Relaxed surfaces of Ba8Bi4O17 (Cm)

Miller indices refer to the conventional cell with roughly a = 20.2 Å, b = 9.0 Å, c = 6.4 Å, beta = 107.8°. A slab's termination, or an adsorbate's site, needn't be the most stable one. Unless it was free, the lattice is the bulk crystal's, which may come from another functional.

A (010) slab with H added as an adsorbate (16 Ba, 8 Bi, 1 H and 34 O atoms, net moment 1 μB), relaxed in RPBE with the first 35 atoms held:
59
Lattice="6.4482 0 0 -0.0406 19.4528 0 0 0 24.9632" pbc="T T F"
Ba 3.407 0.437 6.775
O 2.959 3.105 6.759
O 0.31 5.953 6.891
O 5.906 0.798 6.969
Ba 0.266 3.287 7.049
Ba 3.01 6.08 7.101
O 1.606 18.252 7.858
O 4.593 7.495 8.742
Ba 3.214 9.781 8.841
Ba 3.155 16.25 8.775
Bi 0.115 19.353 8.794
Bi 6.372 6.446 8.906
O 1.552 7.767 8.931
Bi 3.281 3.11 8.985
O 5.133 4.503 8.974
O 5.069 11.414 9.018
O 1.982 4.746 9.05
Bi 0.01 12.989 9.136
O 1.501 14.462 9.1
O 4.987 14.513 9.121
O 4.502 18.85 9.057
O 1.171 1.754 9.221
O 1.516 11.468 9.406
O 0.557 18.717 10.775
Ba 3.063 6.233 11.067
O 0.125 6.259 11.053
Ba 6.34 9.98 11.159
O 6.418 12.984 11.179
Ba 3.132 13.266 11.199
Ba 3.137 0.254 11.304
O 3.215 3.257 11.284
Ba 6.376 3.54 11.264
O 3.329 15.985 11.41
Ba 6.267 15.96 11.396
O 3.801 8.99 11.688
O 5.073 1.884 12.912
O 4.367 5.114 13.171
O 4.304 11.517 13.223
O 2.047 1.449 13.378
Bi 3.4 3.157 13.393
O 1.262 9.147 13.387
O 5.182 14.483 13.416
Bi 0.029 12.842 13.474
O 1.884 14.195 13.489
O 4.726 17.501 13.547
Ba 6.218 6.681 13.61
Bi 3.123 16.157 13.555
Ba 0.011 19.443 13.575
O 1.233 4.456 13.683
Bi 3.316 9.67 13.658
O 1.317 17.152 13.71
H 0.784 3.725 14.142
O 4.8 8.612 14.651
Ba 3.447 13.023 15.421
Ba 6.196 15.796 15.381
O 2.603 10.556 15.485
O 3.493 15.674 15.576
Ba 0.136 10.206 15.737
O 6.145 12.84 15.713

A (010) slab with H added as an adsorbate (16 Ba, 8 Bi, 1 H and 34 O atoms, net moment 1 μB), relaxed in RPBE with the first 35 atoms held:
59
Lattice="6.4482 0 0 -0.0406 19.4528 0 0 0 24.9632" pbc="T T F"
Ba 3.407 0.437 6.775
O 2.959 3.105 6.759
O 0.31 5.953 6.891
O 5.906 0.798 6.969
Ba 0.266 3.287 7.049
Ba 3.01 6.08 7.101
O 1.606 18.252 7.858
O 4.593 7.495 8.742
Ba 3.214 9.781 8.841
Ba 3.155 16.25 8.775
Bi 0.115 19.353 8.794
Bi 6.372 6.446 8.906
O 1.552 7.767 8.931
Bi 3.281 3.11 8.985
O 5.133 4.503 8.974
O 5.069 11.414 9.018
O 1.982 4.746 9.05
Bi 0.01 12.989 9.136
O 1.501 14.462 9.1
O 4.987 14.513 9.121
O 4.502 18.85 9.057
O 1.171 1.754 9.221
O 1.516 11.468 9.406
O 0.557 18.717 10.775
Ba 3.063 6.233 11.067
O 0.125 6.259 11.053
Ba 6.34 9.98 11.159
O 6.418 12.984 11.179
Ba 3.132 13.266 11.199
Ba 3.137 0.254 11.304
O 3.215 3.257 11.284
Ba 6.376 3.54 11.264
O 3.329 15.985 11.41
Ba 6.267 15.96 11.396
O 3.801 8.99 11.688
O 4.735 1.719 13.044
Bi 3.224 3.239 13.325
O 1.721 4.722 13.323
O 1.861 1.646 13.431
O 4.706 4.694 13.378
Bi 0.144 12.856 13.404
O 2.118 14.235 13.446
O 1.116 8.864 13.492
O 5.319 14.483 13.519
O 4.733 17.521 13.503
Ba 6.444 0.071 13.582
Bi 3.109 16.196 13.556
Ba 6.345 6.472 13.743
Bi 3.209 9.541 13.742
O 4.977 11.39 13.658
O 1.308 17.204 13.672
O 4.539 8.304 14.809
O 2.356 10.827 15.417
Ba 3.54 13.069 15.441
Ba 6.137 16.004 15.428
Ba 6.396 9.97 15.521
O 3.501 15.761 15.59
O 6.181 13.295 16.201
H 0.33 13.017 16.912

A (010) slab (16 Ba, 8 Bi and 34 O atoms), relaxed in RPBE with the first 35 atoms held:
58
Lattice="6.4482 0 0 -0.0406 19.4528 0 0 0 24.9632" pbc="T T F"
Ba 3.407 0.437 6.775
O 2.959 3.105 6.759
O 0.31 5.953 6.891
O 5.906 0.798 6.969
Ba 0.266 3.287 7.049
Ba 3.01 6.08 7.101
O 1.606 18.252 7.858
O 4.593 7.495 8.742
Ba 3.214 9.781 8.841
Ba 3.155 16.25 8.775
Bi 0.115 19.353 8.794
Bi 6.372 6.446 8.906
O 1.552 7.767 8.931
Bi 3.281 3.11 8.985
O 5.133 4.503 8.974
O 5.069 11.414 9.018
O 1.982 4.746 9.05
Bi 0.01 12.989 9.136
O 1.501 14.462 9.1
O 4.987 14.513 9.121
O 4.502 18.85 9.057
O 1.171 1.754 9.221
O 1.516 11.468 9.406
O 0.557 18.717 10.775
Ba 3.063 6.233 11.067
O 0.125 6.259 11.053
Ba 6.34 9.98 11.159
O 6.418 12.984 11.179
Ba 3.132 13.266 11.199
Ba 3.137 0.254 11.304
O 3.215 3.257 11.284
Ba 6.376 3.54 11.264
O 3.329 15.985 11.41
Ba 6.267 15.96 11.396
O 3.801 8.99 11.688
O 4.772 1.755 13.059
O 4.375 11.481 13.244
Bi 3.253 3.261 13.327
O 1.767 4.77 13.346
O 1.876 1.676 13.45
O 4.728 4.75 13.362
O 1.298 9.125 13.407
O 5.187 14.477 13.412
Bi 0.035 12.839 13.478
O 1.891 14.227 13.486
O 4.737 17.509 13.531
Ba 0.007 0.053 13.625
Bi 3.122 16.174 13.557
Ba 6.397 6.52 13.69
Bi 3.359 9.627 13.67
O 1.335 17.212 13.72
O 4.851 8.528 14.606
Ba 3.467 13.014 15.414
Ba 6.209 15.802 15.367
O 2.66 10.524 15.496
O 3.511 15.68 15.571
Ba 0.161 10.166 15.688
O 6.165 12.839 15.703

A (010) slab (16 Ba, 8 Bi and 34 O atoms), relaxed in r2SCAN with the first 12 atoms held:
58
Lattice="6.2837 0 0 0.4121 18.9154 0 0 0 24.8401" pbc="T T F"
O 1.108 18.123 10.708
O 0.238 6.117 11.015
Ba 3.381 12.918 11.049
Ba 3.068 6.073 11.113
Ba 0.235 9.699 11.064
O 6.506 12.639 11.105
O 3.158 3.181 11.231
Ba 6.416 15.531 11.224
Ba 3.171 0.241 11.273
Ba 6.316 3.46 11.288
O 3.586 15.574 11.322
O 4.044 8.666 11.629
O 3.078 3.151 6.771
O 0.463 5.81 6.904
Ba 3.363 0.41 6.975
Ba 0.362 3.311 7.152
Ba 3.203 5.926 7.165
O 1.791 17.842 7.438
Ba 3.388 9.532 8.542
O 5.237 1.579 8.689
O 4.806 7.486 8.67
Ba 3.343 15.842 8.678
O 5.075 17.762 8.661
O 1.853 1.329 8.939
Bi 0.157 6.299 8.921
Bi 0.612 18.78 8.858
Bi 3.357 3.075 8.986
O 4.979 4.631 8.971
O 1.784 7.572 8.988
O 5.02 14.016 9.022
O 1.778 4.578 9.068
O 5.193 11.061 9.15
Bi 6.537 12.628 9.096
O 1.642 14.14 9.133
O 1.766 11.212 9.268
O 4.697 1.753 13.06
O 1.838 1.612 13.189
Bi 3.188 3.173 13.241
O 4.583 4.678 13.208
O 1.678 4.569 13.307
O 5.135 14.043 13.27
O 5.116 17.044 13.343
O 5.194 10.78 13.396
Bi 0.421 12.534 13.356
O 2.052 14.081 13.366
Bi 3.499 15.76 13.413
Bi 3.547 9.32 13.479
Ba 6.275 6.387 13.655
O 1.723 8.307 13.657
O 2.312 11.027 13.694
O 1.854 16.934 13.659
Ba 0.038 0.076 13.794
O 4.716 8.382 14.903
Ba 3.712 12.775 15.196
Ba 6.543 15.389 15.173
Ba 0.422 9.869 15.361
O 3.81 15.277 15.431
O 6.42 12.61 15.569

A (11-1) slab (24 Ba, 12 Bi and 51 O atoms), relaxed in r2SCAN with the first 35 atoms held:
87
Lattice="10.8137 0 0 -5.2871 9.4592 0 0 0 31.4552" pbc="T T F"
O 7.919 2.155 12.249
O 4.592 0.719 12.303
O -2.842 8.201 12.282
Ba 1.972 2.626 13.013
Bi 7.272 6.208 13.226
Ba 7.121 0.053 13.329
Ba -1.744 3.275 14.346
O 0.93 0.81 14.44
O 6.425 4.214 14.377
Ba 3.549 5.887 14.442
O 1.023 7.382 14.426
O -1.699 6.165 14.54
Ba -1.673 9.103 14.626
O 3.653 3.225 14.721
O 0.82 4.451 14.659
O 6.003 7.437 15.026
O 5.811 1.097 15.182
O 8.924 0.664 15.395
Bi 5.367 3.009 15.838
Bi 0.056 6.084 15.758
Bi 5.413 9.203 15.884
O -0.699 7.738 16.846
O 4.657 4.913 16.866
Ba 1.928 3.229 16.968
O 1.779 6.121 17.023
O 6.984 3.183 17.099
O -0.884 4.717 17.05
Ba 7.325 5.839 17.138
Ba 1.739 9.06 17.062
O 0.941 0.628 17.416
O 4.267 2.064 17.362
O 4.32 8.11 17.395
Ba 9.134 2.535 18.126
Bi 3.621 6.118 18.339
Ba -1.818 9.421 18.442
Ba 5.353 2.836 8.203
O 5.054 0.782 9.414
Ba 1.391 3.586 9.437
O -1.048 4.414 9.408
Ba 2.025 8.743 9.381
O 4.888 7.307 9.464
O 4.077 4.205 9.64
O 1.874 6.16 9.631
O 9.172 1.172 9.716
O 7.039 3.518 9.723
Ba -3.263 6.095 9.693
O -1.037 7.537 10.055
O 2.071 1.091 10.359
Bi 8.886 2.994 10.611
Bi 3.704 6.079 10.634
Bi -1.618 9.348 10.717
Ba 5.401 9.199 11.345
O -0.139 3.079 11.746
O 3.012 7.861 11.693
Ba 5.505 3.265 11.93
O -2.427 4.973 11.931
Ba 0.147 5.945 11.925
O 5.493 5.993 11.913
O 2.776 4.874 12.102
Ba 5.484 3.104 19.481
Ba -0.125 5.857 19.494
O 2.814 4.162 19.669
O 8.041 4.554 19.684
O 5.512 6.211 19.722
Ba 5.431 9.006 19.73
O 8.128 1.025 19.893
O -2.498 7.466 19.928
O -0.043 3.266 19.969
O 2.456 7.452 20.075
O 2.013 1.047 20.234
O 5.313 0.448 20.33
Bi 7.254 6.05 20.987
Bi 1.644 2.899 21.083
Bi 1.784 9.099 21.081
Ba 8.772 2.973 21.8
Ba 3.864 5.421 21.884
O 6.343 4.513 21.997
O 1.226 5.041 22.025
Ba -1.917 9.405 22.058
O 3.361 2.812 22.185
O -1.678 5.685 22.215
O 6.432 7.699 22.174
O 0.346 7.97 22.407
O 0.379 1.916 22.524
O 8.315 0.146 22.659
Bi 0.026 6.109 23.276
Ba 5.257 9.34 23.566

A (110) slab (32 Ba, 16 Bi and 68 O atoms), relaxed in r2SCAN with the first 52 atoms held:
116
Lattice="10.8365 0 0 3.4047 12.0974 0 0 0 31.7586" pbc="T T F"
O 3.994 3.373 12.219
O 5.696 9.421 12.219
Bi 3.573 5.444 12.669
Bi 5.275 11.493 12.669
O 1.45 1.381 13.107
O 3.152 7.43 13.107
O 6.329 1.466 13.429
Ba 7.442 4.399 13.363
O 8.031 7.515 13.429
Ba 9.144 10.448 13.363
Ba 11.209 3.546 13.863
Ba 12.911 9.595 13.863
O 9.054 2.093 14.645
O 3.316 4.872 14.63
O 10.756 8.142 14.645
O 5.018 10.92 14.63
Ba 3.777 2.171 14.707
Ba 5.479 8.22 14.707
O 9.692 5.396 14.775
O 11.395 11.444 14.775
Bi 7.256 1.234 15.342
Bi 8.958 7.283 15.342
O 6.595 3.149 15.879
O 8.297 9.198 15.879
O 5.443 0.393 16.048
O 7.146 6.442 16.048
Ba 10.662 0.34 16.192
Ba 12.364 6.389 16.192
O 11.506 3.043 16.262
O 13.208 9.092 16.262
Ba 5.131 5.01 16.77
Ba 6.833 11.058 16.77
Ba 9.132 3.924 17.135
Ba 10.834 9.973 17.135
O 3.58 3.105 17.224
O 5.282 9.154 17.224
O 8.064 0.978 17.304
O 9.767 7.026 17.304
O 1.982 0.794 17.648
O 3.685 6.843 17.648
Bi 1.695 2.841 18.035
Bi 3.397 8.89 18.035
Ba 5.479 1.692 18.507
O 11.996 4.884 18.532
Ba 7.181 7.741 18.507
O 13.698 10.933 18.532
O 10.523 2.138 18.846
O 12.225 8.186 18.846
Bi 8.965 0.723 19.365
Bi 10.668 6.772 19.365
O 5.477 4.263 19.455
O 7.179 10.312 19.455
O 7.74 4.308 8.42
O 9.274 9.937 8.367
Ba 8.782 7.088 8.638
O 4.612 9.868 8.585
Ba 7.056 1.14 8.657
Ba 1.758 6.101 8.783
Ba 3.457 11.876 8.864
O 10.572 4.936 9.214
O 11.941 11.149 9.215
O 9.474 1.923 9.386
O 11.238 7.944 9.507
Ba 6.885 10.454 9.458
O 4.483 1.981 9.664
O 6.239 7.621 9.705
Ba 5.624 4.757 9.861
Bi 9.001 3.838 9.966
Bi 10.529 9.882 9.966
O 3.489 5.92 10.451
O 1.991 0.065 10.611
Ba 3.672 8.668 10.605
Ba 1.889 2.631 10.785
O 9.695 11.914 10.835
O 6.978 2.731 10.943
O 8.658 8.798 10.912
O 8.192 5.819 10.956
Bi 5.251 1.537 11.552
Bi 7.044 7.589 11.587
O 9.662 3.468 11.846
O 11.251 9.643 11.854
Ba 8.864 0.798 12.119
O 3.315 11.027 12.072
O 1.6 4.991 12.168
Ba 10.653 6.894 12.156
O 5.658 6.063 12.473
O 3.967 0.124 12.685
O 10.495 11.096 19.676
O 2.467 2.586 19.936
O 4.118 8.645 19.964
O 7.682 2.45 20.14
O 8.882 5.179 20.136
Ba 3.402 5.871 20.114
O 9.31 8.407 20.057
Ba 5.032 11.871 20.09
Bi 7.01 4.464 20.739
Bi 8.782 10.517 20.672
O 6.565 6.492 21.099
O 5.029 0.406 21.176
Ba 12.72 9.513 21.164
Ba 10.928 3.445 21.254
O 9.385 0.095 21.529
O 11.264 6.835 21.828
Ba 3.687 2.471 22.101
Ba 5.405 8.649 22.18
O 1.433 1.325 22.283
O 2.301 4.601 22.336
Ba 8.804 7.165 22.318
O 6.246 3.668 22.438
O 8.238 9.613 22.421
O 4.035 10.626 22.395
O 3.217 7.432 22.514
Ba 7.362 1.391 22.587
Bi 10.718 0.406 23.219
O 9.625 2.314 23.205
Bi 1.778 6.282 23.342

A (40-1) slab (24 Ba, 12 Bi and 51 O atoms), relaxed in r2SCAN with the first 29 atoms held:
87
Lattice="8.8007 0 0 -4.4003 13.4988 0 0 0 27.6552" pbc="T T F"
O 4.4 1.874 12.303
Ba 4.4 4.408 12.325
O 0 6.608 12.423
O 4.4 11.075 12.476
Bi 4.4 8.996 12.733
O -2.263 9.017 12.795
Bi 0 9.031 12.81
O 2.263 9.017 12.795
Bi 0 13.361 12.82
Bi 0 4.482 12.858
O 4.4 6.9 12.908
Ba 0 0.05 13.005
O 2.047 4.56 13.057
O 6.754 4.56 13.057
O 0 11.274 13.376
O 0 2.489 13.529
O 2.661 0.058 13.905
O 6.14 0.058 13.905
Ba 2.32 6.568 14.809
Ba 6.481 6.568 14.809
O 4.4 9.239 14.838
Ba -2.305 11.067 14.901
Ba 2.305 11.067 14.901
O 4.4 4.292 15.036
Ba 2.144 2.571 15.071
Ba 6.656 2.571 15.071
O 0 4.957 15.085
O 0 8.355 15.24
O 4.4 12.696 15.353
Ba 4.4 8.915 7.759
O 0 1.978 8.217
Bi 4.4 4.552 8.345
O 0 11.047 8.405
Ba 0 4.468 8.546
O 4.4 11.427 8.54
Bi 0 9.017 8.644
Bi 0 13.429 8.557
Bi 4.4 13.476 8.605
O 4.4 6.613 8.678
O -2.058 8.966 8.657
O 2.058 8.966 8.657
O 0 6.956 8.833
O -2.27 13.405 8.778
O 2.27 13.405 8.778
O 4.4 1.945 9.087
O 2.754 4.458 9.631
O 6.046 4.458 9.631
Ba -2.349 11.052 10.323
Ba 2.349 11.052 10.323
Ba 2.166 2.091 10.469
Ba 6.635 2.091 10.469
Ba 2.31 6.987 10.478
Ba 6.49 6.987 10.478
O 0 0.226 10.617
O 4.4 8.868 10.651
O 0 9.352 10.739
O 0 12.794 10.804
O 0 3.816 10.913
Ba 0 13.451 16.527
O 0 2.4 16.823
O 4.4 6.505 16.917
O 0 10.901 16.988
Bi 4.4 4.452 17.094
O 4.4 2.373 17.175
O 2.179 4.474 17.152
O 6.622 4.474 17.152
Bi 0 4.552 17.18
Bi 0 8.791 17.248
O 2.054 0.13 17.283
O 6.746 0.13 17.283
Bi 4.4 13.433 17.282
Ba 4.4 8.977 17.582
O 0 6.626 17.738
O 4.4 11.49 18.034
O -1.778 8.951 18.27
O 1.778 8.951 18.27
Ba 2.128 2.233 18.941
Ba 6.673 2.233 18.941
Ba -1.935 11.64 19.114
Ba 1.935 11.64 19.114
O 0 4.1 19.195
O 4.4 4.48 19.173
O 0 0.66 19.256
Ba 2.441 6.433 19.31
Ba 6.36 6.433 19.31
O 0 13.103 19.32
O 4.4 7.717 19.777

A (11-1) slab (24 Ba, 12 Bi and 51 O atoms), relaxed in r2SCAN with the first 32 atoms held:
87
Lattice="10.8137 0 0 -5.2871 9.4592 0 0 0 31.0365" pbc="T T F"
Ba 1.972 2.626 12.697
Bi 7.272 6.208 12.91
Ba 7.121 0.053 13.013
Ba -1.744 3.275 14.031
O 0.93 0.81 14.124
O 6.425 4.214 14.061
Ba 3.549 5.887 14.127
O 1.023 7.382 14.11
O -1.699 6.165 14.224
O 0.82 4.451 14.343
Ba -1.673 9.103 14.311
O 3.653 3.225 14.405
O 6.003 7.437 14.71
O 5.811 1.097 14.866
O 8.924 0.664 15.079
Bi 0.056 6.084 15.442
Bi 5.367 3.009 15.523
Bi 5.413 9.203 15.568
O -0.699 7.738 16.53
O 4.657 4.913 16.55
Ba 1.928 3.229 16.652
O -0.884 4.717 16.735
O 1.779 6.121 16.707
Ba 1.739 9.06 16.746
O 6.984 3.183 16.783
Ba 7.325 5.839 16.822
O 4.267 2.064 17.046
O 0.941 0.628 17.1
O 4.32 8.11 17.079
Ba 9.134 2.535 17.811
Bi 3.621 6.118 18.023
Ba -1.818 9.421 18.126
Ba -4.534 9.365 8.129
O -1.191 4.316 8.917
Ba 1.506 3.837 9.131
O -2.578 8.066 9.063
Ba 7.277 5.586 9.166
O 4.868 7.693 9.172
Ba 2.315 9.117 9.237
O 2.026 6.332 9.273
O 9.917 1.207 9.375
O 4.701 4.632 9.396
O 7.193 2.524 9.702
O 2.17 1.263 9.988
Bi 9.119 2.891 10.328
Bi 3.809 6.231 10.329
O 0.152 8.571 10.477
Bi -1.763 9.246 10.561
O 0.052 3.51 11.303
Ba 5.485 3.295 11.502
O 3.125 7.881 11.531
O 8.136 4.773 11.572
Ba 0.31 6.13 11.649
Ba 5.4 9.189 11.631
O 2.833 4.878 11.678
O 5.458 6.26 11.741
O 8.761 1.706 12.045
O -2.745 8.124 12.035
O 4.18 1.025 12.122
Ba 5.465 3.121 19.103
Ba -0.126 5.901 19.128
O 5.806 0.399 19.227
O 5.576 6.002 19.324
O 2.941 4.213 19.407
Ba 5.48 8.957 19.438
O 0.15 3.3 19.543
O 8.128 4.441 19.463
O -2.532 7.399 19.564
O 8.639 0.98 19.864
O 2.297 1.119 20
O 2.728 7.594 20.028
Bi 7.282 5.935 20.645
Bi 1.787 9.303 20.687
Bi 1.808 2.981 20.77
Ba 3.904 5.775 21.522
Ba 9.161 2.926 21.575
O 1.243 5.211 21.636
O 6.332 7.464 21.71
O 0.121 8.136 21.704
O 6.357 4.445 21.816
Ba -2.562 9.136 21.93
O 3.555 3.056 21.986
O -1.724 5.74 22.003
O 0.7 2.009 22.191
O 7.051 1.144 22.289
Bi 0.057 6.367 22.818
Ba 5.524 2.745 23.242

A (310) slab (16 Ba, 8 Bi and 34 O atoms), relaxed in r2SCAN with the first 18 atoms held:
58
Lattice="6.2837 0 0 -2.9358 16.2393 0 0 0 25.9325" pbc="T T F"
O 4.044 3.633 11.101
Bi 3.423 5.578 11.373
Bi 0.194 10.972 11.399
Bi 0.154 0.1 11.463
O 1.626 4.972 12.218
O -1.47 10.23 12.434
Ba 3.381 12.792 12.432
O 1.68 15.652 12.422
Ba 0.235 7.522 12.616
O 0.222 12.675 12.691
O 0.238 1.649 12.815
O 1.495 9.998 12.759
Ba 3.068 1.703 12.907
O -1.561 15.22 13.025
O 4.044 6.461 13.127
Ba -0.167 3.929 13.674
Bi 0.223 14.503 14.026
Ba 3.419 9.001 14.15
O 4.458 8.423 8.26
O 1.092 14.888 8.287
Ba 2.888 13.235 8.524
Ba 3.567 0.928 8.616
Bi -0.163 7.552 8.9
O 5.461 1.279 10.054
Ba 3.293 9.501 10.211
O -1.226 11.951 10.214
Ba 0.24 3.596 10.302
O 0.282 9.046 10.328
O 1.794 11.846 10.332
O -0.927 6.1 10.367
O 2.383 7.027 10.462
Ba 0.021 14.305 10.511
O 3.584 14.552 10.454
O 1.978 0.747 10.596
O -0.537 8.515 14.937
O 2.135 13.748 14.852
Ba 6.218 0.257 15.142
O 1.619 2.599 15.128
O 0.442 16.235 15.092
O 4.559 2.749 15.279
Ba 0.217 11.03 15.412
O -0.924 13.593 15.453
Ba 3.165 5.369 15.813
O 0.224 5.437 15.95
O 2.059 7.679 15.963
O 3.411 10.962 15.953
Bi 3.056 1.91 16.522
Bi 0.049 7.445 16.561
Bi 3.102 12.898 16.586
O 1.499 0.741 17.299
O 4.504 7.041 17.396
O 4.579 0.872 17.479
Ba 0.044 3.138 17.483
O 1.298 12.52 17.468
Ba 0.164 14.934 17.596
O 2.748 3.564 17.671
O 0.443 9.061 17.763
Ba 3.034 9.072 17.885

A (130) slab (32 Ba, 16 Bi and 68 O atoms), relaxed in r2SCAN with the first 44 atoms held:
116
Lattice="6.2837 0 0 -2.5236 28.7123 0 0 0 27.286" pbc="T T F"
Ba 3.171 0.56 11.565
O 1.812 14.55 11.728
O -1.12 14.855 11.68
Bi 0.194 13.222 11.933
O 4.814 11.963 12.129
O 0.65 25.724 12.066
O 1.495 11.569 12.19
Ba 3.48 25.697 12.169
O -1.828 28.337 12.282
Ba 3.419 9.878 12.452
O -0.611 8.813 12.617
O 3.57 22.857 12.73
Ba 0.445 23.141 12.743
O 2.047 7.819 12.771
O 1.108 18.85 12.821
Bi 0.154 6.913 12.912
O 4.616 5.748 13.093
O 1.375 5.014 13.206
Ba 3.583 19.958 13.221
Bi 3.159 3.797 13.395
O 5.344 2.552 13.588
O 1.955 1.845 13.698
Ba 0.132 16.368 13.728
O 3.586 16.425 13.818
Bi 0.075 0.793 13.861
Ba 3.381 13.758 13.956
O 2.038 28.477 14.021
O 0.222 13.491 14.054
Ba 0.246 26.707 14.295
Ba 0.235 10.58 14.464
O -1.124 24.57 14.626
O 2.228 24.875 14.579
Bi 3.542 23.242 14.832
O 0.238 7.032 14.965
O 1.878 21.984 15.028
Ba 3.068 7.005 15.068
O -1.441 21.589 15.089
O 4.044 9.645 15.181
Ba 0.484 19.898 15.351
O 2.737 18.834 15.516
O 3.158 4.165 15.629
Ba 0.033 4.449 15.642
O 0.696 0.158 15.72
O -0.889 17.84 15.67
Bi 3.289 9.296 8.117
O 0.67 24.678 8.106
Ba 0.022 6.336 8.323
Ba 3.691 24.947 8.336
O 3.968 22.166 8.49
O 1.737 8.156 8.767
Ba 3.625 18.847 8.833
Ba 0.512 22.311 8.768
O 4.641 4.53 8.925
O 4.074 16.478 8.875
O 1.763 4.654 9.053
O 4.717 8.221 9.092
Ba 0.043 0.061 9.337
O 4.38 1.553 9.3
Bi 3.144 3.185 9.275
Ba -0.008 15.599 9.34
O -0.994 26.771 9.502
O 1.269 18.046 9.621
O 3.047 10.548 9.719
O 1.602 1.887 9.838
O 0.138 12.958 9.836
O 2.274 26.695 9.797
Bi 0.561 25.566 9.984
Ba 3.351 12.941 10.164
Ba 0.286 9.879 10.312
O 2.117 23.778 10.348
O -1.091 24.007 10.409
Bi 3.719 22.367 10.586
Ba 3.163 6.459 10.679
O 2.26 20.722 10.65
O 0.177 6.387 10.908
Bi 0.458 19.389 10.995
O -0.678 21.232 10.983
Ba -0.008 3.753 11.138
O -1.404 18.499 11.165
O 3.479 3.477 11.305
Ba 3.201 16.562 11.353
Bi 3.533 16.967 15.836
O 4.704 14.985 16.008
O 1.714 15.779 16.02
Bi 0.232 13.897 16.369
Ba 3.076 1.117 16.473
O -1.007 11.943 16.467
O 0.617 26.53 16.647
Ba 3.47 26.623 16.817
Bi 3.524 10.67 16.871
Ba 0.452 23.7 16.892
O 1.649 9.742 16.998
O 3.193 23.64 17.017
O 2.442 12.437 17.119
O 4.572 5.911 17.34
O 1.695 5.967 17.438
Ba -0.062 7.72 17.488
Ba 3.51 20.462 17.468
Bi 3.099 4.478 17.647
O 1.58 3.05 17.734
O 1.076 19.664 17.791
O 3.562 17.029 17.92
Ba 0.512 17.363 17.933
O 4.48 3.012 18.013
Ba 3.621 14.481 18.287
O 2.011 28.377 18.292
O 4.593 9.924 18.431
O -0.11 14.014 18.54
O -1.12 25.347 18.507
O -1.178 22.268 18.62
Bi 0.538 26.901 18.633
Ba 0.383 11.428 18.657
O -0.909 28.302 18.678
Ba -0.058 1.444 18.906
Bi 3.858 23.825 19.052
O 1.844 25.426 19.102

A (130) slab (32 Ba, 16 Bi and 68 O atoms), relaxed in r2SCAN with the first 44 atoms held:
116
Lattice="6.2837 0 0 -2.5236 28.7123 0 0 0 27.286" pbc="T T F"
Ba 3.171 0.56 11.565
O 1.812 14.55 11.728
O -1.12 14.855 11.68
Bi 0.194 13.222 11.933
O 4.814 11.963 12.129
O 0.65 25.724 12.066
O 1.495 11.569 12.19
Ba 3.48 25.697 12.169
O -1.828 28.337 12.282
Ba 3.419 9.878 12.452
O -0.611 8.813 12.617
O 3.57 22.857 12.73
Ba 0.445 23.141 12.743
O 2.047 7.819 12.771
O 1.108 18.85 12.821
Bi 0.154 6.913 12.912
O 4.616 5.748 13.093
O 1.375 5.014 13.206
Ba 3.583 19.958 13.221
Bi 3.159 3.797 13.395
O 5.344 2.552 13.588
O 1.955 1.845 13.698
Ba 0.132 16.368 13.728
O 3.586 16.425 13.818
Bi 0.075 0.793 13.861
Ba 3.381 13.758 13.956
O 2.038 28.477 14.021
O 0.222 13.491 14.054
Ba 0.246 26.707 14.295
Ba 0.235 10.58 14.464
O -1.124 24.57 14.626
O 2.228 24.875 14.579
Bi 3.542 23.242 14.832
O 0.238 7.032 14.965
O 1.878 21.984 15.028
Ba 3.068 7.005 15.068
O -1.441 21.589 15.089
O 4.044 9.645 15.181
Ba 0.484 19.898 15.351
O 2.737 18.834 15.516
O 3.158 4.165 15.629
Ba 0.033 4.449 15.642
O 0.696 0.158 15.72
O -0.889 17.84 15.67
Bi 3.289 9.298 8.116
O 0.683 24.684 8.103
Ba 0.022 6.335 8.318
Ba 3.686 24.947 8.332
O 3.964 22.18 8.476
O 1.737 8.159 8.766
Ba 3.627 18.859 8.844
Ba 0.509 22.317 8.765
O 4.638 4.534 8.921
O 4.081 16.483 8.875
O 1.761 4.654 9.05
O 4.717 8.221 9.089
Ba 0.044 0.059 9.333
O 4.387 1.56 9.308
Bi 3.144 3.186 9.274
Ba -0.006 15.604 9.336
O -0.991 26.774 9.501
O 1.285 18.025 9.636
O 3.051 10.547 9.723
O 1.605 1.886 9.836
O 0.139 12.955 9.839
O 2.273 26.7 9.804
Bi 0.562 25.567 9.983
Ba 3.352 12.94 10.159
Ba 0.285 9.87 10.308
O 2.115 23.782 10.352
O -1.083 24.009 10.406
Bi 3.719 22.369 10.578
Ba 3.163 6.456 10.676
O 2.26 20.726 10.652
O 0.178 6.391 10.907
Bi 0.46 19.387 10.991
O -0.695 21.221 10.974
Ba -0.009 3.753 11.133
O -1.4 18.487 11.177
O 3.476 3.487 11.302
Ba 3.2 16.563 11.345
Bi 3.538 16.969 15.827
O 4.726 15 15.987
O 1.711 15.737 16.006
Bi 0.26 13.908 16.338
Ba 3.075 1.124 16.464
O -1.027 11.977 16.47
O 0.618 26.533 16.648
Bi 3.506 10.688 16.845
Ba 3.469 26.628 16.808
O 2.388 12.465 16.924
Ba 0.454 23.711 16.887
O 1.639 9.753 17.017
O 3.19 23.62 17.029
O 4.564 5.919 17.345
O 1.69 5.973 17.439
Ba 3.5 20.511 17.449
Ba -0.066 7.714 17.487
Bi 3.095 4.481 17.645
O 1.575 3.054 17.729
O 1.084 19.656 17.795
O 3.532 16.981 17.91
Ba 0.53 17.354 17.934
O 4.476 3.017 18.018
Ba 3.624 14.439 18.223
O 2.015 28.379 18.287
O 4.562 9.987 18.439
O -0.054 14.035 18.506
O -1.123 25.355 18.501
Ba 0.373 11.435 18.634
O -1.168 22.279 18.626
Bi 0.542 26.908 18.632
O -0.904 28.309 18.688
Ba -0.059 1.449 18.904
Bi 3.863 23.836 19.059
O 1.843 25.429 19.101
